Relaxed crystal structures

LiTlCl2 (Cmcm), relaxed in r2SCAN:
{"group": "Cmcm", "cell": {"a": 4.037, "b": 14.347, "c": 7.102}, "sites": [["Li", "4c", 0, 0.1076, 0.25], ["Tl", "4c", 0, 0.3728, 0.25], ["Cl", "4a", 0, 0, 0], ["Cl", "4c", 0, 0.6933, 0.25]]}

LiSc2BCl2 (P-3m1), relaxed in r2SCAN:
{"group": "P-3m1", "cell": {"a": 3.582, "c": 9.353}, "sites": [["B", "1a", 0, 0, 0], ["Sc", "2d", "1/3", "2/3", 0.128], ["Cl", "2d", "2/3", "1/3", 0.3423], ["Li", "1b", 0, 0, 0.5]]}

LiMg2NCl2 (P-3m1), relaxed in r2SCAN:
{"group": "P-3m1", "cell": {"a": 3.351, "c": 8.96}, "sites": [["N", "1a", 0, 0, 0], ["Mg", "2d", "1/3", "2/3", 0.1109], ["Cl", "2d", "2/3", "1/3", 0.3298], ["Li", "1b", 0, 0, 0.5]]}

Li3Lu3C2Cl4 (P-3m1), relaxed in r2SCAN:
{"group": "P-3m1", "cell": {"a": 3.561, "c": 18.349}, "sites": [["Lu", "1a", 0, 0, 0], ["C", "2d", "1/3", "2/3", 0.0833], ["Lu", "2d", "2/3", "1/3", 0.1415], ["Cl", "2c", 0, 0, 0.2575], ["Li", "2d", "1/3", "2/3", 0.3379], ["Cl", "2d", "2/3", "1/3", 0.4189], ["Li", "1b", 0, 0, 0.5]]}

Lu2CCl2 (P-3m1), relaxed in r2SCAN:
{"group": "P-3m1", "cell": {"a": 3.593, "c": 9.362}, "sites": [["C", "1a", 0, 0, 0], ["Lu", "2d", "1/3", "2/3", 0.1379], ["Cl", "2d", "2/3", "1/3", 0.3219]]}

Li3Sc3C2Cl4 (P-3m1), relaxed in r2SCAN:
{"group": "P-3m1", "cell": {"a": 3.45, "c": 18.007}, "sites": [["Sc", "1a", 0, 0, 0], ["C", "2d", "1/3", "2/3", 0.0803], ["Sc", "2d", "2/3", "1/3", 0.1355], ["Cl", "2c", 0, 0, 0.2493], ["Li", "2d", "1/3", "2/3", 0.3326], ["Cl", "2d", "2/3", "1/3", 0.4163], ["Li", "1b", 0, 0, 0.5]]}

Li3ScCl6 (C2/m), relaxed in r2SCAN:
{"group": "C2/m", "cell": {"a": 6.273, "b": 11.055, "c": 6.33, "beta": 108.95}, "sites": [["Sc", "2a", 0, 0, 0], ["Li", "4g", 0, 0.3356, 0], ["Li", "2d", 0, 0.5, 0.5], ["Cl", "4i", 0.2516, 0, 0.7645], ["Cl", "8j", 0.2462, 0.1584, 0.2362]]}
